Relaxed structures: Pm-3m Na3OCl(100) on F-43m InP(110)

6 cells of Na3OCl(100) on 5 of InP(110), with [012] along [1-11]; the film is strained by +5.0% and −1.0% in the plane and −0.5% along its normal. The learned potential PET-MAD placed the film on the substrate, for up to three pairs of terminations. DFT then relaxed up to 6 Å on each side of the interface, with the rest of the substrate held and the rest of the film rigid, and the same atoms of each slab alone.

The interface (30 Cl, 55 In, 90 Na, 30 O and 55 P atoms), relaxed in r2SCAN+rVV10:
260
Lattice="-8.3241 5.886 0 -4.162 -11.772 0 0 0 56" pbc="T T F"
P -6.245 -7.537 6.527
P -10.407 -1.651 6.527
P -6.245 -1.651 6.527
P -2.083 -1.651 6.527
P -6.245 4.235 6.527
In -8.327 -6.304 7.188
In -4.165 -6.304 7.188
In -8.327 -0.418 7.188
In -4.165 -0.418 7.188
In -8.327 5.468 7.188
In -6.24 -8.842 8.748
In -10.403 -2.956 8.748
In -6.24 -2.956 8.748
In -2.079 -2.956 8.748
In -6.24 2.93 8.748
P -4.16 -10.306 8.848
P -8.322 -4.42 8.848
P -4.16 -4.42 8.848
P -8.322 1.466 8.848
P -4.16 1.466 8.848
P -6.242 -7.389 10.882
In -8.322 -5.907 10.942
In -4.16 -5.907 10.942
P -10.404 -1.503 10.882
P -6.242 -1.503 10.882
P -2.08 -1.503 10.882
In -8.322 -0.021 10.942
In -4.16 -0.021 10.942
P -6.242 4.383 10.882
In -8.322 5.865 10.942
P -4.162 -10.3 12.988
In -6.243 -8.829 12.988
P -8.324 -4.414 12.988
P -4.162 -4.415 12.988
In -10.405 -2.943 12.988
In -6.243 -2.943 12.988
In -2.081 -2.943 12.988
P -8.324 1.471 12.988
P -4.162 1.471 12.988
In -6.243 2.943 12.988
P -6.243 -7.357 15.069
In -8.324 -5.886 15.069
In -4.162 -5.886 15.069
P -10.405 -1.472 15.069
P -6.243 -1.472 15.069
P -2.081 -1.472 15.069
In -8.324 0 15.069
In -4.162 0 15.069
In 0 0 15.069
P -6.243 4.414 15.069
P -4.162 -10.3 17.15
In -6.243 -8.829 17.15
P -8.324 -4.414 17.15
P -4.162 -4.415 17.15
In -10.405 -2.943 17.15
In -6.243 -2.943 17.15
In -2.081 -2.943 17.15
P -8.324 1.471 17.15
P -4.162 1.471 17.15
In -6.243 2.943 17.15
P -6.243 -7.357 19.231
In -8.324 -5.886 19.231
In -4.162 -5.886 19.231
P -10.405 -1.472 19.231
P -6.243 -1.472 19.231
P -2.081 -1.472 19.231
In -8.324 0 19.231
In -4.162 0 19.231
In 0 0 19.231
P -6.243 4.414 19.231
P -4.162 -10.3 21.312
In -6.243 -8.829 21.312
P -8.324 -4.414 21.312
P -4.162 -4.415 21.312
In -10.405 -2.943 21.312
In -6.243 -2.943 21.312
In -2.081 -2.943 21.312
P -8.324 1.471 21.312
P -4.162 1.471 21.312
In -6.243 2.943 21.312
In -8.313 -0.053 23.33
P -6.28 -7.364 23.386
P -10.373 -7.336 23.366
In -12.46 -5.88 23.394
In -4.188 -5.919 23.381
In -8.33 -5.838 23.435
P -10.412 -1.49 23.387
P -6.235 -1.498 23.406
P -2.082 -1.436 23.372
In -4.174 0.026 23.428
P -8.267 1.557 25.274
P -4.234 -4.41 25.422
In -2.119 -3.018 25.355
In -6.185 2.989 25.448
P -4.134 -10.269 25.477
In -6.232 -8.809 25.473
In -6.342 -2.98 25.485
In -10.323 -2.873 25.523
P -8.362 -4.52 25.634
P -4.143 1.423 25.593
In -0.253 -0.206 27.345
In -8.137 0.105 27.286
In -4.136 -5.876 27.482
P -10.26 -1.292 27.537
In -4.262 -0.355 27.498
P -2.198 -1.881 27.589
P -6.326 4.29 27.608
P -6.1 -7.508 27.653
In -8.295 -6.236 27.66
P -6.401 -1.705 27.664
Na -3.743 -9.172 28.396
Na -6.766 -9.831 28.946
Na -8.306 3.214 28.923
Na -8.871 -3.433 29.034
O -4.76 -11.041 29.186
O -8.009 1.117 29.152
Na -1.914 -4.593 29.285
Na -5.82 1.777 29.316
Na -4.54 -2.89 29.384
O -4.146 0.36 29.447
O -4.058 -5.076 29.479
O -8.366 -5.573 29.617
Na -10.643 -5.494 29.807
Na -6.201 -5.59 29.962
Na -7.832 -0.851 30.132
Na -2.217 -0.483 30.143
O -10.796 -3.288 30.242
Na -3.138 -7.121 30.252
Na -4.331 -9.994 31.18
Cl -6.711 -3.098 31.548
Na -8.317 -6.911 31.765
Cl -5.326 -7.444 31.936
Na -3.88 -4.836 31.929
Cl -2.806 -2.292 31.942
Na -5.244 -0.659 31.856
Na -9.656 -3.098 32.009
Na -7.943 2.761 32.023
Cl -9.443 0.031 32.075
Cl -5.247 2.118 32.076
Cl -11.151 -6.192 32.294
Na -3.822 -9.792 34.17
Na -6.944 -8.811 34.17
O -7.984 -6.849 34.17
Na -2.782 -6.849 34.17
Na -5.904 -5.868 34.17
Na -9.025 -4.887 34.17
O -3.822 -4.887 34.17
Na -1.742 -3.906 34.17
O -10.066 -2.925 34.17
Na -4.863 -2.925 34.17
Na -7.984 -1.944 34.17
O -5.904 -0.963 34.17
Na -0.701 -0.963 34.17
Na -3.822 0.018 34.17
Na -6.944 0.999 34.17
O -1.742 0.999 34.17
O -7.984 2.961 34.17
Na -5.903 3.942 34.17
Cl -4.863 -7.83 36.375
Na -7.984 -6.849 36.375
Cl -11.106 -5.868 36.375
Na -3.822 -4.887 36.375
Cl -6.944 -3.906 36.375
Na -10.066 -2.925 36.375
Cl -2.782 -1.944 36.375
Na -5.904 -0.963 36.375
Cl -9.025 0.018 36.375
Na -1.742 0.999 36.375
Cl -4.863 1.98 36.375
Na -7.984 2.961 36.375
Na -3.822 -9.792 38.58
Na -6.944 -8.811 38.58
O -7.984 -6.849 38.58
Na -2.782 -6.849 38.58
Na -5.904 -5.868 38.58
Na -9.025 -4.887 38.58
O -3.822 -4.887 38.58
Na -1.742 -3.906 38.58
O -10.066 -2.925 38.58
Na -4.863 -2.925 38.58
Na -7.984 -1.944 38.58
O -5.904 -0.963 38.58
Na -0.701 -0.963 38.58
Na -3.822 0.018 38.58
Na -6.944 0.999 38.58
O -1.742 0.999 38.58
O -7.984 2.961 38.58
Na -5.903 3.942 38.58
Cl -4.863 -7.83 40.785
Na -7.984 -6.849 40.785
Cl -11.106 -5.868 40.785
Na -3.822 -4.887 40.785
Cl -6.944 -3.906 40.785
Na -10.066 -2.925 40.785
Cl -2.782 -1.944 40.785
Na -5.904 -0.963 40.785
Cl -9.025 0.018 40.785
Na -1.742 0.999 40.785
Cl -4.863 1.98 40.785
Na -7.984 2.961 40.785
Na -3.822 -9.792 42.99
Na -6.944 -8.811 42.99
O -7.984 -6.849 42.99
Na -2.782 -6.849 42.99
Na -5.904 -5.868 42.99
Na -9.025 -4.887 42.99
O -3.822 -4.887 42.99
Na -1.742 -3.906 42.99
O -10.066 -2.925 42.99
Na -4.863 -2.925 42.99
Na -7.984 -1.944 42.99
O -5.904 -0.963 42.99
Na -0.701 -0.963 42.99
Na -3.822 0.018 42.99
Na -6.944 0.999 42.99
O -1.742 0.999 42.99
O -7.984 2.961 42.99
Na -5.903 3.942 42.99
Cl -4.862 -7.824 45.179
Na -7.99 -6.856 45.189
Cl -11.105 -5.862 45.179
Na -3.829 -4.894 45.189
Cl -6.943 -3.9 45.179
Na -10.071 -2.933 45.189
Cl -2.781 -1.938 45.179
Na -5.91 -0.97 45.189
Cl -9.024 0.024 45.179
Na -1.747 0.991 45.189
Cl -4.862 1.986 45.179
Na -7.99 2.954 45.189
Na -3.821 -9.794 47.376
Na -6.955 -8.818 47.367
O -7.985 -6.851 47.397
Na -2.793 -6.856 47.367
Na -5.902 -5.87 47.376
Na -9.037 -4.894 47.367
O -3.823 -4.889 47.397
Na -1.74 -3.908 47.376
O -10.066 -2.927 47.397
Na -4.874 -2.932 47.367
Na -7.983 -1.946 47.376
O -5.904 -0.965 47.397
Na -0.712 -0.97 47.367
Na -3.821 0.016 47.376
Na -6.955 0.992 47.367
O -1.742 0.997 47.397
O -7.985 2.959 47.397
Na -5.902 3.94 47.376
Cl -4.868 -7.83 49.431
Cl -11.111 -5.868 49.431
Cl -6.949 -3.906 49.431
Cl -2.787 -1.944 49.431
Cl -9.03 0.018 49.431
Cl -4.868 1.98 49.431
Na -7.983 -6.85 49.557
Na -3.821 -4.888 49.557
Na -10.064 -2.926 49.557
Na -5.902 -0.964 49.557
Na -1.74 0.998 49.557
Na -7.983 2.96 49.557

The strained slab of Pm-3m Na3OCl(100) alone (30 Cl, 90 Na and 30 O atoms), relaxed in r2SCAN+rVV10:
150
Lattice="-8.3241 5.886 0 -4.162 -11.772 0 0 0 33.6" pbc="T T F"
Na -9.069 -4.989 6.838
Na -4.911 -3.028 6.842
Na -6.995 -8.914 6.855
Na -2.823 -6.952 6.867
Na -0.748 -1.064 6.853
Na -6.996 0.893 6.871
Na -3.865 -9.902 7.03
O -8.032 -6.952 6.969
Na -5.942 -5.977 7.027
O -3.869 -4.988 6.966
Na -1.785 -4.011 7.015
O -10.113 -3.033 6.972
Na -8.024 -2.055 7.035
O -5.951 -1.068 6.971
Na -3.868 -0.082 7.02
O -1.791 0.896 6.971
O -8.033 2.859 6.97
Na -5.948 3.839 7.035
Cl -4.917 -7.914 9.139
Cl -11.155 -5.969 9.134
Cl -6.996 -4.009 9.126
Cl -2.827 -2.048 9.134
Cl -9.079 -0.075 9.127
Cl -4.908 1.877 9.134
Na -8.028 -6.946 9.171
Na -3.873 -4.984 9.167
Na -10.111 -3.047 9.173
Na -5.941 -1.08 9.169
Na -1.799 0.886 9.172
Na -8.047 2.853 9.17
Na -3.87 -9.893 11.374
Na -6.992 -8.912 11.374
O -8.032 -6.95 11.374
Na -2.83 -6.95 11.374
Na -5.951 -5.969 11.374
Na -9.073 -4.988 11.374
O -3.87 -4.988 11.374
Na -1.789 -4.007 11.374
O -10.113 -3.026 11.374
Na -4.911 -3.026 11.374
Na -8.032 -2.045 11.374
O -5.951 -1.064 11.374
Na -0.749 -1.064 11.374
Na -3.87 -0.083 11.374
Na -6.992 0.898 11.374
O -1.789 0.898 11.374
O -8.032 2.86 11.374
Na -5.951 3.841 11.374
Cl -4.911 -7.931 13.58
Na -8.032 -6.95 13.58
Cl -11.154 -5.969 13.58
Na -3.87 -4.988 13.58
Cl -6.992 -4.007 13.58
Na -10.113 -3.026 13.58
Cl -2.83 -2.045 13.58
Na -5.951 -1.064 13.58
Cl -9.073 -0.083 13.58
Na -1.789 0.898 13.58
Cl -4.911 1.879 13.58
Na -8.032 2.86 13.58
Na -3.87 -9.893 15.785
Na -6.992 -8.912 15.785
O -8.032 -6.95 15.785
Na -2.83 -6.95 15.785
Na -5.951 -5.969 15.785
Na -9.073 -4.988 15.785
O -3.87 -4.988 15.785
Na -1.789 -4.007 15.785
O -10.113 -3.026 15.785
Na -4.911 -3.026 15.785
Na -8.032 -2.045 15.785
O -5.951 -1.064 15.785
Na -0.749 -1.064 15.785
Na -3.87 -0.083 15.785
Na -6.992 0.898 15.785
O -1.789 0.898 15.785
O -8.032 2.86 15.785
Na -5.951 3.841 15.785
Cl -4.911 -7.931 17.99
Na -8.032 -6.95 17.99
Cl -11.154 -5.969 17.99
Na -3.87 -4.988 17.99
Cl -6.992 -4.007 17.99
Na -10.113 -3.026 17.99
Cl -2.83 -2.045 17.99
Na -5.951 -1.064 17.99
Cl -9.073 -0.083 17.99
Na -1.789 0.898 17.99
Cl -4.911 1.879 17.99
Na -8.032 2.86 17.99
Na -3.87 -9.893 20.195
Na -6.992 -8.912 20.195
O -8.032 -6.95 20.195
Na -2.83 -6.95 20.195
Na -5.951 -5.969 20.195
Na -9.073 -4.988 20.195
O -3.87 -4.988 20.195
Na -1.789 -4.007 20.195
O -10.113 -3.026 20.195
Na -4.911 -3.026 20.195
Na -8.032 -2.045 20.195
O -5.951 -1.064 20.195
Na -0.749 -1.064 20.195
Na -3.87 -0.083 20.195
Na -6.992 0.898 20.195
O -1.789 0.898 20.195
O -8.032 2.86 20.195
Na -5.951 3.841 20.195
Cl -4.91 -7.925 22.384
Na -8.038 -6.958 22.394
Cl -11.153 -5.963 22.384
Na -3.876 -4.996 22.394
Cl -6.991 -4.001 22.384
Na -10.119 -3.034 22.394
Cl -2.829 -2.039 22.384
Na -5.957 -1.072 22.394
Cl -9.072 -0.077 22.384
Na -1.795 0.89 22.394
Cl -4.91 1.885 22.384
Na -8.038 2.852 22.394
Na -3.868 -9.895 24.581
Na -7.003 -8.919 24.572
O -8.033 -6.952 24.602
Na -2.841 -6.957 24.572
Na -5.949 -5.971 24.581
Na -9.084 -4.995 24.572
O -3.871 -4.99 24.602
Na -1.788 -4.009 24.581
O -10.114 -3.028 24.602
Na -4.922 -3.033 24.572
Na -8.03 -2.047 24.581
O -5.952 -1.066 24.602
Na -0.76 -1.071 24.572
Na -3.869 -0.085 24.581
Na -7.003 0.891 24.572
O -1.79 0.896 24.602
O -8.033 2.858 24.602
Na -5.949 3.839 24.581
Cl -4.915 -7.931 26.636
Cl -11.159 -5.969 26.636
Cl -6.997 -4.007 26.636
Cl -2.834 -2.045 26.636
Cl -9.078 -0.083 26.636
Cl -4.915 1.879 26.636
Na -8.031 -6.951 26.762
Na -3.869 -4.989 26.762
Na -10.112 -3.027 26.762
Na -5.95 -1.065 26.762
Na -1.788 0.897 26.762
Na -8.031 2.859 26.762

The interface (30 Cl, 55 In, 90 Na, 30 O and 55 P atoms), relaxed in r2SCAN+rVV10:
260
Lattice="-8.3241 5.886 0 -4.162 -11.772 0 0 0 57.6" pbc="T T F"
P -6.245 -7.537 6.945
P -10.407 -1.651 6.945
P -6.245 -1.651 6.945
P -2.083 -1.651 6.945
P -6.245 4.235 6.945
In -8.327 -6.304 7.606
In -4.165 -6.304 7.606
In -8.327 -0.418 7.606
In -4.165 -0.418 7.606
In -8.327 5.468 7.606
In -6.24 -8.842 9.165
In -10.403 -2.956 9.165
In -6.24 -2.956 9.165
In -2.079 -2.956 9.165
In -6.24 2.93 9.165
P -4.16 -10.306 9.265
P -8.322 -4.42 9.265
P -4.16 -4.42 9.265
P -8.322 1.466 9.265
P -4.16 1.466 9.265
P -6.242 -7.389 11.299
P -10.404 -1.503 11.299
P -6.242 -1.503 11.299
P -2.08 -1.503 11.299
P -6.242 4.383 11.299
In -8.322 -5.907 11.359
In -4.16 -5.907 11.359
In -8.322 -0.021 11.359
In -4.16 -0.021 11.359
In -8.322 5.865 11.359
P -4.162 -10.3 13.405
In -6.243 -8.829 13.405
P -8.324 -4.414 13.405
P -4.162 -4.415 13.405
In -10.405 -2.943 13.405
In -6.243 -2.943 13.405
In -2.081 -2.943 13.405
P -8.324 1.471 13.405
P -4.162 1.471 13.405
In -6.243 2.943 13.405
P -6.243 -7.357 15.486
In -8.324 -5.886 15.486
In -4.162 -5.886 15.486
P -10.405 -1.472 15.486
P -6.243 -1.472 15.486
P -2.081 -1.472 15.486
In -8.324 0 15.486
In -4.162 0 15.486
In 0 0 15.486
P -6.243 4.414 15.486
P -4.162 -10.3 17.567
In -6.243 -8.829 17.567
P -8.324 -4.414 17.567
P -4.162 -4.415 17.567
In -10.405 -2.943 17.567
In -6.243 -2.943 17.567
In -2.081 -2.943 17.567
P -8.324 1.471 17.567
P -4.162 1.471 17.567
In -6.243 2.943 17.567
P -6.243 -7.357 19.648
In -8.324 -5.886 19.648
In -4.162 -5.886 19.648
P -10.405 -1.472 19.648
P -6.243 -1.472 19.648
P -2.081 -1.472 19.648
In -8.324 0 19.648
In -4.162 0 19.648
In 0 0 19.648
P -6.243 4.414 19.648
P -4.162 -10.3 21.729
In -6.243 -8.829 21.729
P -8.324 -4.414 21.729
P -4.162 -4.415 21.729
In -10.405 -2.943 21.729
In -6.243 -2.943 21.729
In -2.081 -2.943 21.729
P -8.324 1.471 21.729
P -4.162 1.471 21.729
In -6.243 2.943 21.729
In -8.328 -5.915 23.792
In -4.178 -5.912 23.763
P -10.408 -1.48 23.806
P -6.239 -1.471 23.809
P -2.078 -1.498 23.828
In -8.324 -0.001 23.791
In -4.149 -0.001 23.814
P -6.244 4.373 23.829
In -8.322 5.861 23.783
P -6.248 -7.404 23.852
P -8.346 -4.398 25.846
P -4.163 -4.361 25.81
P -4.178 -10.331 25.883
In -10.445 -2.958 25.9
In -6.273 -2.934 25.912
P -4.146 1.417 25.939
P -8.312 1.47 25.895
In -6.26 -8.844 26.01
In -2.061 -2.922 25.97
In -6.188 2.931 25.966
In -4.195 -6.245 27.43
In -8.382 -0.455 27.525
In -8.262 5.45 27.573
In -8.303 -6.091 27.713
In -4.173 -0.298 27.831
P -10.496 -1.674 28.113
P -6.282 -1.671 28.106
P -6.165 4.22 28.145
P -6.239 -7.476 28.165
P -2.037 -1.663 28.191
Cl -8.212 -5.064 30.172
Cl -4.421 0.807 30.17
Na -8.327 -8.244 30.552
Na -6.585 -2.793 30.699
Na -1.9 -0.264 30.845
Na -9.022 2.083 30.828
Na -3.994 -6.602 30.894
Na -10.691 -3.968 30.856
Cl -3.514 -3.752 30.908
Cl -5.113 -9.329 31.144
Cl -7.698 4.586 31.222
Cl -9.568 -1.375 31.31
Na -9.581 -6.292 32.704
Na -4.27 -1.518 32.731
O -8.478 -8.24 32.809
Na -7.519 -0.422 32.833
O -6.4 -2.401 32.882
Na -3.253 1.565 32.863
Na -6.463 2.656 32.913
Na -6.345 -7.41 33.033
O -2.298 -0.429 33.013
O -8.494 1.6 32.951
Na -4.312 -11.178 33.142
O -4.356 -6.359 33.055
Na -2.252 -5.328 33.087
O -10.528 -4.336 33.057
Na -5.252 -4.337 33.051
Na -8.526 -3.277 33.145
Na -3.258 -8.285 33.294
Na -1.148 -2.297 33.322
Na -8.529 -8.235 35.13
Cl -5.474 -9.243 35.222
Na -4.454 -6.261 35.235
Cl -7.425 -5.33 35.202
Na -10.421 -4.539 35.226
Cl -3.362 -3.359 35.184
Na -6.342 -2.297 35.154
Na -2.489 -0.323 35.203
Cl -5.408 0.592 35.169
Na -8.347 1.442 35.187
Cl -7.372 4.447 35.237
Cl -9.448 -1.374 35.254
Na -4.333 -11.212 37.404
O -8.495 -8.269 37.404
Na -3.292 -8.269 37.404
Na -6.414 -7.288 37.404
Na -9.535 -6.307 37.404
O -4.333 -6.307 37.404
Na -2.252 -5.326 37.404
O -10.576 -4.345 37.404
Na -5.373 -4.345 37.404
Na -8.495 -3.364 37.404
O -6.414 -2.383 37.404
Na -1.211 -2.383 37.404
Na -4.333 -1.402 37.404
Na -7.454 -0.421 37.404
O -2.252 -0.421 37.404
O -8.495 1.541 37.404
Na -3.292 1.541 37.404
Na -6.414 2.522 37.404
Cl -5.373 -9.25 39.609
Na -8.495 -8.269 39.609
Na -4.333 -6.307 39.609
Cl -7.454 -5.326 39.609
Na -10.576 -4.345 39.609
Cl -3.292 -3.364 39.609
Na -6.414 -2.383 39.609
Cl -9.535 -1.402 39.609
Na -2.252 -0.421 39.609
Cl -5.373 0.56 39.609
Na -8.495 1.541 39.609
Cl -7.454 4.484 39.609
Na -4.333 -11.212 41.814
O -8.495 -8.269 41.814
Na -3.292 -8.269 41.814
Na -6.414 -7.288 41.814
Na -9.535 -6.307 41.814
O -4.333 -6.307 41.814
Na -2.252 -5.326 41.814
O -10.576 -4.345 41.814
Na -5.373 -4.345 41.814
Na -8.495 -3.364 41.814
O -6.414 -2.383 41.814
Na -1.211 -2.383 41.814
Na -4.333 -1.402 41.814
Na -7.454 -0.421 41.814
O -2.252 -0.421 41.814
O -8.495 1.541 41.814
Na -3.292 1.541 41.814
Na -6.414 2.522 41.814
Cl -5.373 -9.25 44.019
Na -8.495 -8.269 44.019
Na -4.333 -6.307 44.019
Cl -7.454 -5.326 44.019
Na -10.576 -4.345 44.019
Cl -3.292 -3.364 44.019
Na -6.414 -2.383 44.019
Cl -9.535 -1.402 44.019
Na -2.252 -0.421 44.019
Cl -5.373 0.56 44.019
Na -8.495 1.541 44.019
Cl -7.454 4.484 44.019
Na -4.333 -11.212 46.224
O -8.495 -8.269 46.224
Na -3.292 -8.269 46.224
Na -6.414 -7.288 46.224
Na -9.535 -6.307 46.224
O -4.333 -6.307 46.224
Na -2.252 -5.326 46.224
O -10.576 -4.345 46.224
Na -5.373 -4.345 46.224
Na -8.495 -3.364 46.224
O -6.414 -2.383 46.224
Na -1.211 -2.383 46.224
Na -4.333 -1.402 46.224
Na -7.454 -0.421 46.224
O -2.252 -0.421 46.224
O -8.495 1.541 46.224
Na -3.292 1.541 46.224
Na -6.414 2.522 46.224
Na -8.493 -8.273 48.43
Na -4.331 -6.311 48.43
Na -10.574 -4.349 48.43
Na -6.412 -2.387 48.43
Na -2.25 -0.425 48.43
Na -8.493 1.537 48.43
Cl -5.365 -9.246 48.48
Cl -7.446 -5.322 48.48
Cl -3.284 -3.36 48.48
Cl -9.527 -1.398 48.48
Cl -5.365 0.564 48.48
Cl -7.446 4.488 48.48
Na -4.322 -11.213 50.589
O -8.495 -8.267 50.635
Na -6.403 -7.289 50.589
O -4.333 -6.305 50.635
Na -2.241 -5.327 50.589
O -10.576 -4.343 50.635
Na -8.484 -3.365 50.589
O -6.414 -2.381 50.635
Na -4.322 -1.403 50.589
O -2.252 -0.419 50.635
O -8.495 1.543 50.635
Na -6.403 2.521 50.589
Na -3.291 -8.264 50.74
Na -9.534 -6.301 50.74
Na -5.372 -4.34 50.74
Na -1.21 -2.377 50.74
Na -7.454 -0.415 50.74
Na -3.291 1.546 50.74

The strained slab of Pm-3m Na3OCl(100) alone (30 Cl, 90 Na and 30 O atoms), relaxed in r2SCAN+rVV10:
150
Lattice="-8.3241 5.886 0 -4.162 -11.772 0 0 0 33.6" pbc="T T F"
Na -8.092 -8.531 6.82
Na -11.006 -4.246 6.82
Na -6.037 -2.646 6.81
Na -8.96 1.584 6.813
Cl -5.364 -9.264 6.942
Na -4.308 -6.29 6.915
Cl -7.154 -5.375 6.945
Cl -9.801 -1.316 6.942
Na -2.211 -0.341 6.911
Cl -5.059 0.522 6.938
Cl -7.713 4.591 6.95
Cl -3.305 -3.401 6.957
Na -9.522 -6.316 8.764
Na -8.487 -3.373 8.841
Na -7.434 -0.429 8.793
Na -6.416 2.52 8.805
O -8.489 -8.277 8.963
O -10.565 -4.356 8.966
O -6.402 -2.391 8.958
O -8.49 1.527 8.956
Na -3.244 -8.255 9.138
Na -6.403 -7.29 9.094
O -4.326 -6.321 9.096
Na -1.163 -2.365 9.096
Na -4.312 -1.408 9.061
O -2.243 -0.427 9.091
Na -4.329 -11.23 9.161
Na -2.252 -5.351 9.168
Na -5.392 -4.378 9.168
Na -3.334 1.503 9.214
Cl -5.365 -9.253 11.248
Na -8.63 -8.205 11.195
Cl -7.462 -5.326 11.244
Na -10.429 -4.404 11.197
Cl -3.289 -3.367 11.246
Na -6.518 -2.329 11.194
Cl -9.506 -1.423 11.239
Cl -5.388 0.559 11.241
Na -8.348 1.497 11.193
Cl -7.435 4.463 11.247
Na -4.354 -6.349 11.266
Na -2.257 -0.49 11.263
Na -4.326 -11.222 13.426
O -8.488 -8.279 13.426
Na -3.285 -8.279 13.426
Na -6.407 -7.298 13.426
Na -9.528 -6.317 13.426
O -4.326 -6.317 13.426
Na -2.245 -5.336 13.426
O -10.569 -4.355 13.426
Na -5.366 -4.355 13.426
Na -8.488 -3.374 13.426
O -6.407 -2.393 13.426
Na -1.204 -2.393 13.426
Na -4.326 -1.412 13.426
Na -7.447 -0.431 13.426
O -2.245 -0.431 13.426
O -8.488 1.531 13.426
Na -3.285 1.531 13.426
Na -6.407 2.512 13.426
Cl -5.366 -9.26 15.631
Na -8.488 -8.279 15.631
Na -4.326 -6.317 15.631
Cl -7.447 -5.336 15.631
Na -10.569 -4.355 15.631
Cl -3.285 -3.374 15.631
Na -6.407 -2.393 15.631
Cl -9.528 -1.412 15.631
Na -2.245 -0.431 15.631
Cl -5.366 0.55 15.631
Na -8.488 1.531 15.631
Cl -7.447 4.474 15.631
Na -4.326 -11.222 17.836
O -8.488 -8.279 17.836
Na -3.285 -8.279 17.836
Na -6.407 -7.298 17.836
Na -9.528 -6.317 17.836
O -4.326 -6.317 17.836
Na -2.245 -5.336 17.836
O -10.569 -4.355 17.836
Na -5.366 -4.355 17.836
Na -8.488 -3.374 17.836
O -6.407 -2.393 17.836
Na -1.204 -2.393 17.836
Na -4.326 -1.412 17.836
Na -7.447 -0.431 17.836
O -2.245 -0.431 17.836
O -8.488 1.531 17.836
Na -3.285 1.531 17.836
Na -6.407 2.512 17.836
Cl -5.366 -9.26 20.041
Na -8.488 -8.279 20.041
Na -4.326 -6.317 20.041
Cl -7.447 -5.336 20.041
Na -10.569 -4.355 20.041
Cl -3.285 -3.374 20.041
Na -6.407 -2.393 20.041
Cl -9.528 -1.412 20.041
Na -2.245 -0.431 20.041
Cl -5.366 0.55 20.041
Na -8.488 1.531 20.041
Cl -7.447 4.474 20.041
Na -4.326 -11.222 22.246
O -8.488 -8.279 22.246
Na -3.285 -8.279 22.246
Na -6.407 -7.298 22.246
Na -9.528 -6.317 22.246
O -4.326 -6.317 22.246
Na -2.245 -5.336 22.246
O -10.569 -4.355 22.246
Na -5.366 -4.355 22.246
Na -8.488 -3.374 22.246
O -6.407 -2.393 22.246
Na -1.204 -2.393 22.246
Na -4.326 -1.412 22.246
Na -7.447 -0.431 22.246
O -2.245 -0.431 22.246
O -8.488 1.531 22.246
Na -3.285 1.531 22.246
Na -6.407 2.512 22.246
Cl -5.358 -9.256 24.502
Na -8.486 -8.283 24.451
Na -4.323 -6.321 24.451
Cl -7.439 -5.332 24.502
Na -10.567 -4.359 24.451
Cl -3.277 -3.37 24.502
Na -6.404 -2.397 24.451
Cl -9.52 -1.408 24.502
Na -2.243 -0.435 24.451
Cl -5.358 0.554 24.502
Na -8.486 1.527 24.451
Cl -7.439 4.478 24.502
Na -4.315 -11.223 26.611
Na -6.396 -7.299 26.611
Na -2.234 -5.337 26.611
Na -8.477 -3.375 26.611
Na -4.315 -1.413 26.611
Na -6.396 2.511 26.611
O -8.488 -8.277 26.656
O -4.326 -6.315 26.656
O -10.569 -4.353 26.656
O -6.407 -2.391 26.656
O -2.245 -0.429 26.656
O -8.488 1.533 26.656
Na -3.284 -8.273 26.762
Na -9.527 -6.311 26.762
Na -5.365 -4.349 26.762
Na -1.203 -2.387 26.762
Na -7.446 -0.425 26.762
Na -3.284 1.537 26.762
